Relaxed structures from a DFT study of an adatom of Cu on free-standing monolayer 2H-MoTe2

They can include metastable forms and reference structures, such as a clean host or a free molecule. Learned potentials proposed many of the starting structures, and made any amorphous part.

A slab (CuMo36Te72, charge -1, net moment 2 μB), relaxed in r2SCAN+rVV10:
109
Lattice="21.2375 0 0 -10.6187 18.3922 0 0 0 20" pbc="T T F"
Te 10.617 2.042 7.624
Te 14.168 2.041 7.638
Te 3.549 2.095 7.613
Te 7.067 2.054 7.644
Te 5.311 5.124 7.634
Te 8.848 5.112 7.621
Te 12.391 5.107 7.623
Te 15.933 5.1 7.636
Te -3.538 8.172 7.624
Te 0.001 8.167 7.631
Te 3.536 8.18 7.621
Te 7.072 8.177 7.62
Te 10.615 8.173 7.619
Te 14.157 8.177 7.624
Te -5.309 11.244 7.626
Te -1.766 11.235 7.627
Te 1.771 11.238 7.623
Te 5.3 11.238 7.62
Te 8.834 11.23 7.635
Te 12.372 11.246 7.644
Te -3.522 14.295 7.614
Te 0.007 14.302 7.625
Te 3.545 14.306 7.632
Te 10.573 14.269 7.607
Te -1.772 17.366 7.63
Te 1.773 17.368 7.626
Te 0.02 2.016 7.725
Te 17.711 2.034 7.661
Te -1.766 5.095 7.651
Te 1.772 5.108 7.658
Te -7.082 14.316 7.676
Te 7.079 14.302 7.659
Te -5.313 17.369 7.668
Te 5.323 17.372 7.651
Te 8.88 17.365 7.725
Te -8.816 17.351 7.787
Mo 7.101 0.007 9.429
Mo 10.624 -0.002 9.417
Mo 5.295 3.098 9.443
Mo 8.855 3.075 9.418
Mo 12.387 3.065 9.418
Mo 15.934 3.062 9.441
Mo -3.541 6.139 9.427
Mo -0.003 6.139 9.441
Mo 7.084 6.144 9.418
Mo 10.619 6.132 9.413
Mo 14.158 6.131 9.417
Mo 3.548 6.159 9.428
Mo -5.306 9.195 9.416
Mo -1.766 9.192 9.419
Mo 1.77 9.198 9.42
Mo 5.302 9.2 9.417
Mo 8.841 9.182 9.418
Mo 12.379 9.187 9.417
Mo 7.055 12.238 9.429
Mo 14.164 12.237 9.428
Mo -3.527 12.263 9.421
Mo 0.008 12.258 9.417
Mo 3.538 12.257 9.42
Mo 10.581 12.26 9.442
Mo -5.238 15.296 9.445
Mo -1.762 15.309 9.421
Mo 1.773 15.323 9.42
Mo 5.299 15.325 9.442
Mo 3.532 18.387 9.428
Mo 17.671 0.016 9.47
Mo 21.223 0.005 9.536
Mo 3.636 0.165 9.47
Mo 1.837 3.085 9.469
Mo 19.438 3.077 9.468
Mo 12.276 15.161 9.47
Mo 8.864 15.257 9.47
Te 10.617 2.043 11.21
Te 14.146 2.044 11.218
Te 7.089 2.056 11.213
Te -1.785 5.142 11.237
Te 5.323 5.143 11.224
Te 8.853 5.115 11.21
Te 12.387 5.11 11.208
Te 15.921 5.119 11.218
Te 1.789 5.154 11.233
Te -3.542 8.184 11.215
Te 0.001 8.188 11.222
Te 3.54 8.193 11.221
Te 7.072 8.177 11.213
Te 10.615 8.168 11.211
Te 14.157 8.177 11.207
Te -5.301 11.232 11.214
Te -1.763 11.236 11.21
Te 1.768 11.239 11.214
Te 5.292 11.228 11.222
Te 8.825 11.209 11.222
Te 12.381 11.226 11.212
Te -7.051 14.273 11.219
Te -3.501 14.283 11.243
Te 0.008 14.299 11.213
Te 3.527 14.295 11.222
Te 7.048 14.263 11.233
Te -8.686 17.274 11.222
Te -5.261 17.363 11.228
Te -1.758 17.364 11.212
Te 1.76 17.366 11.216
Te 5.272 17.365 11.24
Te 3.582 2.116 11.315
Te 17.677 2.054 11.265
Te 0.017 2.169 11.293
Te 10.571 14.229 11.321
Te 8.749 17.291 11.294
Cu -10.554 18.356 12.393

A slab (CuMo36Te72, charge -1), relaxed in r2SCAN+rVV10:
109
Lattice="21.2375 0 0 -10.6187 18.3922 0 0 0 20" pbc="T T F"
Te 10.619 2.036 7.549
Te 8.849 5.101 7.55
Te 12.389 5.101 7.55
Te 7.08 8.167 7.549
Te 10.619 8.167 7.55
Te 14.158 8.167 7.549
Te 0 2.016 7.635
Te 3.541 2.037 7.561
Te 7.074 2.037 7.567
Te 14.164 2.038 7.568
Te 17.696 2.037 7.562
Te -1.767 5.088 7.588
Te 1.766 5.088 7.588
Te 5.308 5.096 7.567
Te 15.929 5.096 7.568
Te -3.537 8.169 7.558
Te 0 8.166 7.557
Te 3.537 8.169 7.558
Te -5.305 11.233 7.558
Te -1.769 11.233 7.559
Te 1.77 11.233 7.559
Te 5.307 11.234 7.559
Te 8.854 11.237 7.568
Te 12.385 11.237 7.567
Te -7.089 14.308 7.589
Te -3.54 14.298 7.556
Te 0 14.297 7.559
Te 3.541 14.298 7.557
Te 7.089 14.307 7.589
Te 10.62 14.297 7.562
Te -8.867 17.374 7.633
Te -5.323 17.366 7.589
Te -1.769 17.359 7.558
Te 1.769 17.36 7.558
Te 5.323 17.366 7.589
Te 8.866 17.373 7.637
Mo 10.619 -0.001 9.347
Mo 8.857 3.061 9.346
Mo 12.38 3.062 9.347
Mo 7.086 6.129 9.346
Mo 10.619 6.123 9.342
Mo 14.151 6.129 9.347
Mo 5.316 9.185 9.347
Mo 8.848 9.18 9.347
Mo 12.39 9.18 9.347
Mo 15.923 9.185 9.347
Mo 3.555 0.046 9.386
Mo 17.679 0.047 9.387
Mo 1.825 3.046 9.386
Mo 19.412 3.047 9.386
Mo 5.298 3.05 9.366
Mo 15.94 3.052 9.367
Mo 0 6.146 9.37
Mo 3.545 6.135 9.355
Mo 17.692 6.135 9.355
Mo -1.762 9.19 9.353
Mo 1.763 9.19 9.352
Mo 7.073 12.243 9.356
Mo 14.166 12.243 9.355
Mo -3.534 12.26 9.353
Mo 0.001 12.254 9.35
Mo 3.535 12.26 9.353
Mo 10.62 12.268 9.367
Mo -5.288 15.308 9.37
Mo -1.772 15.312 9.352
Mo 1.773 15.312 9.353
Mo 5.29 15.308 9.371
Mo 8.887 15.276 9.387
Mo 12.351 15.28 9.386
Mo -3.527 18.384 9.355
Mo 3.527 18.384 9.356
Mo 10.62 18.385 9.439
Te 7.092 2.039 11.143
Te 10.618 2.038 11.143
Te 14.145 2.04 11.143
Te 5.319 5.11 11.143
Te 8.853 5.104 11.138
Te 12.384 5.104 11.139
Te 15.918 5.111 11.144
Te -3.542 8.176 11.144
Te 3.542 8.176 11.143
Te 7.081 8.166 11.143
Te 10.619 8.162 11.139
Te 14.157 8.166 11.143
Te -5.302 11.226 11.144
Te -1.767 11.234 11.145
Te 1.768 11.233 11.145
Te 5.303 11.226 11.144
Te 8.846 11.22 11.143
Te 12.393 11.22 11.144
Te 0 14.295 11.145
Te -1.761 17.36 11.144
Te 1.761 17.36 11.144
Te 0 2.133 11.211
Te 3.57 2.054 11.209
Te 17.667 2.054 11.21
Te -1.783 5.124 11.152
Te 1.783 5.124 11.152
Te 0 8.183 11.159
Te -7.067 14.275 11.151
Te -3.525 14.289 11.16
Te 3.526 14.289 11.16
Te 7.067 14.275 11.153
Te 10.62 14.263 11.209
Te -8.765 17.315 11.214
Te 8.765 17.315 11.211
Te -5.284 17.364 11.151
Te 5.283 17.363 11.152
Cu 10.619 18.385 12.451

A slab (CuMo36Te72, charge -1, net moment 2 μB), relaxed in r2SCAN+rVV10:
109
Lattice="21.2375 0 0 -10.6187 18.3922 0 0 0 20" pbc="T T F"
Te 3.542 2.049 7.434
Te 7.079 2.044 7.427
Te 10.62 2.043 7.421
Te 14.16 2.042 7.425
Te 17.701 2.051 7.434
Te -1.765 5.105 7.441
Te 1.768 5.103 7.445
Te 5.307 5.114 7.426
Te 8.848 5.111 7.42
Te 12.391 5.111 7.421
Te 15.932 5.113 7.427
Te -3.535 8.177 7.434
Te 0.001 8.175 7.438
Te 3.538 8.176 7.435
Te 7.075 8.176 7.427
Te 10.618 8.179 7.425
Te 14.164 8.177 7.427
Te -5.31 11.246 7.441
Te -1.769 11.241 7.438
Te 1.77 11.24 7.438
Te 5.311 11.246 7.443
Te 8.841 11.239 7.435
Te 12.396 11.24 7.434
Te -3.546 14.307 7.445
Te 0 14.303 7.435
Te 3.545 14.304 7.443
Te -5.304 17.371 7.434
Te -1.768 17.367 7.427
Te 1.768 17.367 7.427
Te 5.304 17.366 7.436
Te 0.002 2.031 7.461
Te -7.089 14.314 7.46
Te 7.092 14.313 7.462
Te 10.62 14.309 7.483
Te -8.848 17.371 7.483
Te 8.852 17.37 7.483
Mo 3.576 0.022 9.227
Mo 7.089 0 9.222
Mo 10.618 0.002 9.217
Mo 14.149 0 9.221
Mo 17.662 0.021 9.224
Mo -1.769 3.067 9.241
Mo 1.778 3.06 9.241
Mo 5.314 3.075 9.222
Mo 8.853 3.069 9.213
Mo 12.388 3.067 9.212
Mo 15.924 3.073 9.22
Mo -3.539 6.134 9.225
Mo 0 6.135 9.233
Mo 3.543 6.133 9.226
Mo 7.08 6.131 9.217
Mo 10.619 6.131 9.212
Mo 14.159 6.132 9.216
Mo -5.307 9.196 9.225
Mo -1.768 9.198 9.229
Mo 1.77 9.197 9.23
Mo 5.309 9.195 9.226
Mo 8.843 9.19 9.221
Mo 12.393 9.19 9.22
Mo 10.618 12.222 9.224
Mo -7.076 12.263 9.24
Mo -3.536 12.26 9.233
Mo 0 12.261 9.23
Mo 3.536 12.26 9.233
Mo 7.078 12.264 9.242
Mo -5.31 15.337 9.241
Mo -1.767 15.33 9.226
Mo 1.768 15.329 9.226
Mo 5.31 15.326 9.242
Mo 0.003 0.009 9.277
Mo -8.839 15.326 9.277
Mo 8.843 15.324 9.278
Te 7.088 2.05 11.008
Te 10.62 2.048 11.006
Te 14.152 2.048 11.008
Te 0.002 2.064 11.048
Te 3.561 2.06 11.029
Te 17.681 2.061 11.024
Te -1.773 5.117 11.024
Te 1.775 5.114 11.022
Te 5.316 5.114 11.015
Te 8.853 5.11 11.006
Te 12.387 5.109 11.005
Te 15.923 5.114 11.012
Te -3.539 8.175 11.018
Te 0.001 8.178 11.024
Te 3.541 8.174 11.019
Te 7.079 8.168 11.014
Te 10.619 8.168 11.008
Te 14.159 8.169 11.012
Te -5.304 11.234 11.024
Te -1.767 11.239 11.024
Te 1.767 11.239 11.024
Te 5.305 11.234 11.024
Te 8.843 11.218 11.025
Te 12.395 11.219 11.024
Te -7.061 14.297 11.048
Te -3.533 14.307 11.022
Te 0 14.307 11.019
Te 3.532 14.305 11.024
Te 7.064 14.297 11.05
Te -5.285 17.381 11.028
Te -1.763 17.375 11.016
Te 1.763 17.375 11.014
Te 5.287 17.377 11.025
Te 10.621 14.275 11.07
Te -8.819 17.388 11.065
Te 8.823 17.388 11.07
Cu 10.617 16.35 12.58

A slab (CuMo36Te72, charge -1, net moment 2 μB), relaxed in HSE06:
109
Lattice="21.0747 0 0 -10.5374 18.2512 0 0 0 20" pbc="T T F"
Te 7.016 2.04 7.6
Te 10.535 2.027 7.584
Te 14.057 2.026 7.592
Te 17.574 2.019 7.615
Te 3.529 2.099 7.553
Te -1.754 5.06 7.6
Te 1.761 5.081 7.604
Te 5.273 5.095 7.588
Te 8.783 5.075 7.575
Te 12.296 5.069 7.579
Te 15.812 5.063 7.593
Te -3.51 8.11 7.578
Te 0 8.106 7.588
Te 3.508 8.124 7.573
Te 7.018 8.117 7.576
Te 10.534 8.11 7.574
Te 14.049 8.116 7.584
Te -1.753 11.149 7.582
Te 8.762 11.14 7.587
Te -5.266 11.157 7.582
Te 1.755 11.154 7.577
Te 5.255 11.151 7.573
Te 12.278 11.16 7.6
Te -7.027 14.205 7.634
Te -3.487 14.181 7.562
Te 0.006 14.194 7.581
Te 3.515 14.197 7.588
Te 7.015 14.186 7.606
Te 10.481 14.152 7.554
Te -5.268 17.236 7.628
Te -1.755 17.232 7.582
Te 1.758 17.235 7.578
Te 5.274 17.239 7.601
Te 0.025 2.009 7.677
Te -8.748 17.224 7.741
Te 8.798 17.223 7.666
Mo 7.056 0.007 9.377
Mo 17.526 0.01 9.413
Mo 3.616 0.199 9.414
Mo 12.294 3.044 9.367
Mo 15.809 3.038 9.387
Mo 1.838 3.084 9.41
Mo 5.26 3.084 9.387
Mo 8.785 3.058 9.367
Mo 19.287 3.064 9.412
Mo -3.51 6.094 9.375
Mo -0.004 6.088 9.386
Mo 3.519 6.122 9.375
Mo 7.034 6.1 9.366
Mo 10.538 6.085 9.363
Mo 14.049 6.084 9.367
Mo -5.259 9.126 9.366
Mo -1.756 9.123 9.368
Mo 1.759 9.131 9.368
Mo 5.258 9.132 9.364
Mo 8.774 9.112 9.366
Mo 12.281 9.118 9.367
Mo 6.995 12.142 9.375
Mo 14.059 12.14 9.377
Mo -3.499 12.168 9.37
Mo 0.007 12.164 9.366
Mo 3.508 12.162 9.368
Mo 10.495 12.159 9.387
Mo 12.164 15.035 9.415
Mo 8.781 15.13 9.411
Mo -5.181 15.164 9.391
Mo -1.748 15.196 9.37
Mo 1.758 15.21 9.369
Mo 5.259 15.21 9.387
Mo 0.006 18.244 9.366
Mo 3.502 18.245 9.376
Mo 21.033 0.003 9.473
Te 10.535 2.027 11.147
Te 14.049 8.115 11.147
Te -8.636 17.159 11.134
Te 7.035 2.043 11.153
Te 14.038 2.028 11.159
Te 17.543 2.037 11.197
Te 0.023 2.141 11.205
Te -1.77 5.101 11.18
Te 1.776 5.122 11.175
Te 5.284 5.112 11.162
Te 8.786 5.078 11.154
Te 12.292 5.072 11.151
Te 15.801 5.079 11.158
Te -3.514 8.12 11.159
Te 0.001 8.124 11.159
Te 3.512 8.134 11.163
Te 7.018 8.117 11.153
Te 10.534 8.106 11.154
Te -5.259 11.147 11.158
Te -1.749 11.149 11.153
Te 5.248 11.142 11.163
Te 8.752 11.122 11.163
Te 12.285 11.142 11.152
Te 1.753 11.154 11.156
Te -7 14.167 11.155
Te -3.469 14.17 11.191
Te 0.008 14.19 11.154
Te 3.5 14.187 11.16
Te 6.988 14.152 11.174
Te -5.222 17.231 11.161
Te -1.743 17.231 11.158
Te 1.747 17.233 11.16
Te 5.229 17.232 11.181
Te 8.685 17.158 11.216
Te 3.56 2.12 11.259
Te 10.477 14.115 11.259
Cu -10.473 18.214 12.447

A slab (CuMo36Te72, charge -1), relaxed in HSE06:
109
Lattice="21.0747 0 0 -10.5374 18.2512 0 0 0 20" pbc="T T F"
Te 7.018 2.042 7.616
Te 10.537 2.026 7.609
Te 14.064 2.025 7.619
Te 17.585 2.014 7.639
Te 3.529 2.113 7.568
Te -1.75 5.059 7.629
Te 1.764 5.099 7.617
Te 5.274 5.095 7.62
Te 8.785 5.075 7.598
Te 12.3 5.067 7.6
Te 15.816 5.059 7.62
Te -3.51 8.11 7.6
Te 0 8.11 7.614
Te 3.509 8.129 7.596
Te 7.019 8.116 7.593
Te 10.535 8.106 7.598
Te 14.052 8.113 7.609
Te 5.252 11.149 7.596
Te 8.762 11.137 7.619
Te -5.267 11.159 7.606
Te -1.756 11.15 7.607
Te 1.752 11.157 7.597
Te 12.278 11.153 7.616
Te 10.471 14.141 7.57
Te -3.485 14.18 7.572
Te 0.003 14.197 7.608
Te 3.513 14.197 7.613
Te 7.004 14.176 7.62
Te -1.76 17.233 7.605
Te 1.758 17.236 7.6
Te 5.279 17.238 7.63
Te 0.041 2.015 7.72
Te -7.044 14.211 7.676
Te -5.292 17.246 7.676
Te 8.807 17.209 7.713
Te -8.754 17.221 7.755
Mo 7.061 0.022 9.4
Mo 17.528 0.011 9.443
Mo 3.561 0.234 9.442
Mo 12.298 3.044 9.39
Mo 15.82 3.033 9.414
Mo 1.862 3.124 9.436
Mo 5.265 3.074 9.412
Mo 8.782 3.058 9.39
Mo 19.29 3.065 9.443
Mo -3.509 6.097 9.4
Mo 0.002 6.092 9.412
Mo 3.513 6.131 9.399
Mo 7.04 6.105 9.389
Mo 10.543 6.081 9.386
Mo 14.05 6.08 9.39
Mo -5.256 9.125 9.389
Mo -1.76 9.123 9.392
Mo 1.759 9.139 9.391
Mo 5.262 9.13 9.387
Mo 8.77 9.104 9.389
Mo 12.281 9.117 9.39
Mo 6.987 12.143 9.399
Mo 14.049 12.126 9.4
Mo -3.5 12.176 9.394
Mo 0.006 12.164 9.389
Mo 3.503 12.16 9.391
Mo 10.507 12.156 9.412
Mo -5.163 15.148 9.415
Mo 8.765 15.087 9.437
Mo 12.118 15.052 9.442
Mo -1.758 15.196 9.394
Mo 1.758 15.214 9.392
Mo 5.26 15.204 9.412
Mo 0.006 18.24 9.389
Mo 3.501 18.243 9.4
Mo 10.523 18.248 9.506
Te 7.039 2.045 11.183
Te 10.537 2.026 11.168
Te 14.042 2.026 11.182
Te 17.551 2.034 11.229
Te 0.04 2.158 11.223
Te -1.767 5.107 11.205
Te 1.78 5.144 11.213
Te 5.285 5.113 11.178
Te 8.788 5.078 11.176
Te 12.295 5.069 11.176
Te 15.804 5.077 11.181
Te -3.514 8.122 11.186
Te 0 8.13 11.182
Te 3.513 8.141 11.187
Te 7.018 8.116 11.181
Te 10.534 8.102 11.176
Te 14.051 8.113 11.168
Te -5.26 11.148 11.18
Te 5.244 11.139 11.187
Te 8.752 11.118 11.179
Te 12.286 11.134 11.183
Te -1.752 11.151 11.175
Te 1.75 11.157 11.183
Te 6.974 14.139 11.21
Te -7.016 14.167 11.162
Te -3.466 14.169 11.23
Te 0.004 14.193 11.174
Te 3.496 14.186 11.183
Te 8.682 17.139 11.23
Te -8.632 17.151 11.175
Te -5.24 17.244 11.161
Te -1.747 17.232 11.181
Te 1.745 17.234 11.186
Te 5.228 17.229 11.205
Te 3.56 2.139 11.298
Te 10.465 14.101 11.297
Cu -10.493 18.225 12.432

A slab (CuMo36Te72, charge -2, net moment 1 μB), relaxed in r2SCAN+rVV10:
109
Lattice="21.2375 0 0 -10.6187 18.3922 0 0 0 20" pbc="T T F"
Te 3.607 2.071 7.606
Te 7.086 2.048 7.703
Te 10.616 2.036 7.678
Te 14.146 2.036 7.696
Te 17.651 2.015 7.665
Te -1.761 5.09 7.738
Te 1.764 5.097 7.747
Te 5.316 5.112 7.696
Te 8.851 5.112 7.679
Te 12.386 5.108 7.681
Te 15.927 5.092 7.7
Te -3.534 8.172 7.687
Te 0 8.196 7.663
Te 3.531 8.177 7.683
Te 7.07 8.177 7.682
Te 10.615 8.179 7.681
Te 14.159 8.178 7.688
Te -5.31 11.249 7.687
Te -1.768 11.24 7.69
Te 1.772 11.241 7.686
Te 5.301 11.241 7.68
Te 8.836 11.238 7.696
Te 12.371 11.256 7.704
Te -7.084 14.328 7.738
Te -3.518 14.295 7.669
Te 0.006 14.302 7.683
Te 3.541 14.304 7.687
Te 7.079 14.311 7.717
Te 10.573 14.292 7.672
Te -5.299 17.365 7.729
Te -1.765 17.36 7.684
Te 1.766 17.362 7.68
Te 5.309 17.367 7.712
Te 0.018 2.078 7.831
Te -8.802 17.379 7.844
Te 8.875 17.392 7.786
Mo 7.119 -0.001 9.487
Mo 17.644 0.04 9.524
Mo 3.667 0.196 9.526
Mo 1.998 3.022 9.526
Mo 15.916 3.036 9.499
Mo 19.285 3.027 9.527
Mo 5.303 3.067 9.5
Mo 8.868 3.074 9.476
Mo 12.372 3.063 9.476
Mo 7.092 6.139 9.476
Mo 10.618 6.134 9.472
Mo 14.15 6.128 9.476
Mo 17.677 6.143 9.486
Mo -0.007 6.226 9.501
Mo 3.567 6.16 9.486
Mo -5.304 9.202 9.475
Mo -1.755 9.199 9.48
Mo 1.757 9.203 9.48
Mo 5.299 9.205 9.475
Mo 8.839 9.189 9.477
Mo 12.38 9.195 9.477
Mo 7.057 12.246 9.487
Mo 14.163 12.246 9.487
Mo -3.53 12.271 9.48
Mo 0.007 12.265 9.477
Mo 3.539 12.263 9.479
Mo 10.582 12.274 9.501
Mo 12.279 15.189 9.53
Mo -5.228 15.289 9.503
Mo -1.761 15.308 9.48
Mo 1.771 15.322 9.478
Mo 5.291 15.317 9.498
Mo 8.856 15.277 9.528
Mo 0.005 18.384 9.475
Mo 3.515 18.381 9.485
Mo -0.006 0.008 9.586
Te 7.107 2.05 11.27
Te 10.616 2.036 11.271
Te 14.125 2.037 11.275
Te 0.018 2.224 11.282
Te -1.785 5.136 11.27
Te 1.787 5.143 11.262
Te 5.329 5.129 11.276
Te 8.856 5.114 11.269
Te 12.382 5.11 11.266
Te 15.914 5.108 11.272
Te -3.54 8.183 11.271
Te 0 8.218 11.311
Te 3.536 8.188 11.276
Te 7.07 8.176 11.268
Te 10.615 8.173 11.267
Te 14.159 8.178 11.262
Te -5.302 11.237 11.273
Te -1.765 11.242 11.267
Te 1.77 11.243 11.271
Te 5.293 11.231 11.279
Te 8.826 11.218 11.278
Te 12.381 11.236 11.27
Te -7.052 14.285 11.274
Te -3.498 14.284 11.306
Te 0.008 14.299 11.273
Te 3.523 14.295 11.283
Te 7.047 14.273 11.29
Te -8.674 17.303 11.278
Te 8.745 17.318 11.345
Te -5.249 17.36 11.281
Te -1.752 17.359 11.275
Te 1.755 17.36 11.277
Te 5.262 17.36 11.291
Te 17.615 2.03 11.376
Te 3.641 2.09 11.438
Te 10.569 14.252 11.374
Cu 0.066 0.03 12.394

A slab (CuMo36Te72, charge -2, net moment 1 μB), relaxed in r2SCAN+rVV10:
109
Lattice="21.2375 0 0 -10.6187 18.3922 0 0 0 20" pbc="T T F"
Te 3.549 2.095 7.638
Te -1.756 5.156 7.627
Te 10.622 8.167 7.65
Te 1.761 11.242 7.65
Te 5.297 11.236 7.647
Te -3.528 14.298 7.643
Te 10.566 14.266 7.625
Te 5.27 17.331 7.623
Te 10.624 2.038 7.654
Te 14.187 2.024 7.67
Te 7.072 2.055 7.677
Te 1.766 5.116 7.695
Te 5.312 5.121 7.666
Te 8.857 5.109 7.653
Te 12.408 5.096 7.661
Te 15.956 5.09 7.666
Te -3.538 8.182 7.661
Te 0.003 8.189 7.657
Te 3.535 8.184 7.65
Te 7.076 8.174 7.652
Te 14.163 8.172 7.656
Te -5.311 11.247 7.651
Te -1.774 11.245 7.656
Te 8.837 11.23 7.669
Te 12.374 11.242 7.674
Te -7.09 14.317 7.72
Te -0.007 14.302 7.652
Te 3.526 14.292 7.66
Te 7.066 14.304 7.693
Te -5.314 17.376 7.707
Te -1.776 17.363 7.658
Te 1.761 17.361 7.662
Te 0.018 2.013 7.774
Te 17.766 2.002 7.751
Te -8.792 17.337 7.792
Te 8.881 17.373 7.783
Mo 12.398 3.045 9.448
Mo 8.863 3.074 9.45
Mo 7.09 6.138 9.448
Mo 10.628 6.127 9.444
Mo 14.18 6.128 9.447
Mo -5.309 9.207 9.446
Mo -1.764 9.21 9.449
Mo 1.77 9.211 9.448
Mo 5.303 9.2 9.445
Mo 8.848 9.178 9.448
Mo 12.383 9.181 9.448
Mo 3.527 12.247 9.448
Mo -0.002 12.264 9.447
Mo 1.755 15.31 9.45
Mo -0.008 18.387 9.447
Mo 7.109 0.008 9.461
Mo 3.621 0.169 9.506
Mo 1.856 3.089 9.498
Mo 5.296 3.092 9.474
Mo 15.936 3.061 9.468
Mo -1.741 3.231 9.491
Mo -3.515 6.144 9.456
Mo -0.022 6.17 9.468
Mo 3.552 6.165 9.456
Mo 7.048 12.233 9.456
Mo 14.168 12.226 9.458
Mo -3.537 12.267 9.452
Mo 10.589 12.263 9.472
Mo 8.868 15.232 9.496
Mo 12.25 15.171 9.502
Mo -5.231 15.298 9.476
Mo -1.769 15.31 9.453
Mo 5.263 15.327 9.469
Mo 6.934 18.282 9.493
Mo 3.54 18.356 9.457
Mo -10.546 18.359 9.566
Te 10.625 2.038 11.241
Te 14.168 2.026 11.244
Te 17.736 2.02 11.216
Te 7.094 2.058 11.243
Te 8.861 5.112 11.24
Te 12.405 5.099 11.23
Te 15.946 5.106 11.246
Te -3.542 8.193 11.238
Te 3.539 8.196 11.247
Te 7.076 8.175 11.239
Te 10.621 8.162 11.242
Te 14.164 8.171 11.236
Te -1.77 11.245 11.242
Te 1.76 11.243 11.245
Te 5.289 11.226 11.25
Te 8.825 11.211 11.246
Te 12.382 11.222 11.242
Te -7.061 14.27 11.237
Te -0.004 14.298 11.247
Te -1.761 17.362 11.248
Te 1.75 17.359 11.239
Te 0.018 2.176 11.306
Te 5.323 5.141 11.251
Te -1.772 5.204 11.315
Te 1.783 5.164 11.251
Te 0.003 8.209 11.253
Te -5.303 11.235 11.251
Te -3.506 14.284 11.279
Te 3.51 14.281 11.25
Te 7.035 14.265 11.253
Te -8.663 17.258 11.278
Te 5.221 17.32 11.323
Te 8.745 17.291 11.298
Te -5.259 17.372 11.254
Te 3.579 2.123 11.354
Te 10.559 14.226 11.363
Cu -10.56 18.36 12.377

A slab (CuMo36Te72, charge -2, net moment 1 μB), relaxed in r2SCAN+rVV10:
109
Lattice="21.2375 0 0 -10.6187 18.3922 0 0 0 20" pbc="T T F"
Te 10.615 2.039 7.635
Te 3.554 2.091 7.611
Te 5.311 5.12 7.648
Te 8.847 5.109 7.637
Te 12.391 5.106 7.641
Te -3.538 8.171 7.642
Te -0.001 8.168 7.641
Te 3.534 8.179 7.639
Te 7.072 8.176 7.631
Te 10.616 8.174 7.636
Te 14.159 8.177 7.635
Te -5.309 11.243 7.641
Te -1.77 11.236 7.643
Te 1.769 11.239 7.641
Te 5.301 11.239 7.639
Te 8.838 11.23 7.648
Te -3.524 14.295 7.624
Te 0.002 14.304 7.643
Te 3.543 14.306 7.641
Te 10.581 14.267 7.61
Te -1.774 17.366 7.642
Te 1.771 17.367 7.642
Te 14.166 2.042 7.651
Te 17.702 2.038 7.662
Te 7.066 2.051 7.66
Te -1.766 5.095 7.667
Te 1.77 5.107 7.673
Te 15.932 5.1 7.651
Te 12.374 11.246 7.66
Te -7.082 14.316 7.69
Te 7.079 14.303 7.673
Te -5.319 17.366 7.688
Te 5.322 17.371 7.666
Te 8.876 17.362 7.75
Te 0.019 2.023 7.75
Te -8.814 17.349 7.8
Mo 7.101 0.002 9.442
Mo 10.618 -0.002 9.429
Mo 8.858 3.07 9.43
Mo 12.381 3.058 9.43
Mo -3.544 6.135 9.44
Mo 7.084 6.146 9.43
Mo 10.617 6.131 9.426
Mo 14.159 6.138 9.43
Mo 3.551 6.152 9.44
Mo -5.309 9.195 9.429
Mo -1.76 9.192 9.433
Mo 1.76 9.196 9.433
Mo 5.308 9.195 9.429
Mo 8.836 9.182 9.43
Mo 12.387 9.184 9.43
Mo 7.064 12.239 9.44
Mo 14.166 12.239 9.441
Mo -3.531 12.269 9.434
Mo 0.002 12.259 9.43
Mo 3.533 12.267 9.433
Mo -1.773 15.313 9.434
Mo 1.777 15.319 9.433
Mo 3.532 18.39 9.44
Mo 17.66 0.04 9.48
Mo 21.231 0.002 9.549
Mo 3.63 0.18 9.483
Mo 1.866 3.078 9.481
Mo 5.287 3.09 9.454
Mo 15.934 3.06 9.452
Mo 19.411 3.074 9.48
Mo -0.005 6.148 9.453
Mo 10.584 12.267 9.454
Mo 8.882 15.237 9.48
Mo 12.273 15.157 9.483
Mo -5.236 15.285 9.458
Mo 5.291 15.32 9.453
Te 10.616 2.039 11.222
Te 14.145 2.044 11.228
Te 7.087 2.054 11.222
Te -1.785 5.14 11.246
Te 5.324 5.139 11.233
Te 8.851 5.112 11.219
Te 12.387 5.108 11.214
Te 15.92 5.117 11.228
Te 1.788 5.153 11.242
Te -3.542 8.182 11.223
Te -0.001 8.189 11.238
Te 3.539 8.191 11.227
Te 7.073 8.176 11.227
Te 10.616 8.169 11.219
Te 14.159 8.177 11.222
Te -5.301 11.232 11.226
Te -1.766 11.236 11.221
Te 1.767 11.24 11.222
Te 5.293 11.229 11.227
Te 8.828 11.21 11.232
Te 12.382 11.226 11.221
Te -7.051 14.272 11.231
Te 0.004 14.301 11.221
Te 3.525 14.296 11.238
Te 7.048 14.265 11.242
Te -8.684 17.274 11.236
Te -5.266 17.361 11.233
Te -1.76 17.364 11.226
Te 1.76 17.366 11.223
Te 5.273 17.365 11.247
Te 3.587 2.114 11.342
Te 17.668 2.058 11.287
Te 0.017 2.174 11.291
Te 10.578 14.227 11.342
Te -3.503 14.282 11.26
Te 8.744 17.288 11.291
Cu -10.562 18.359 12.39
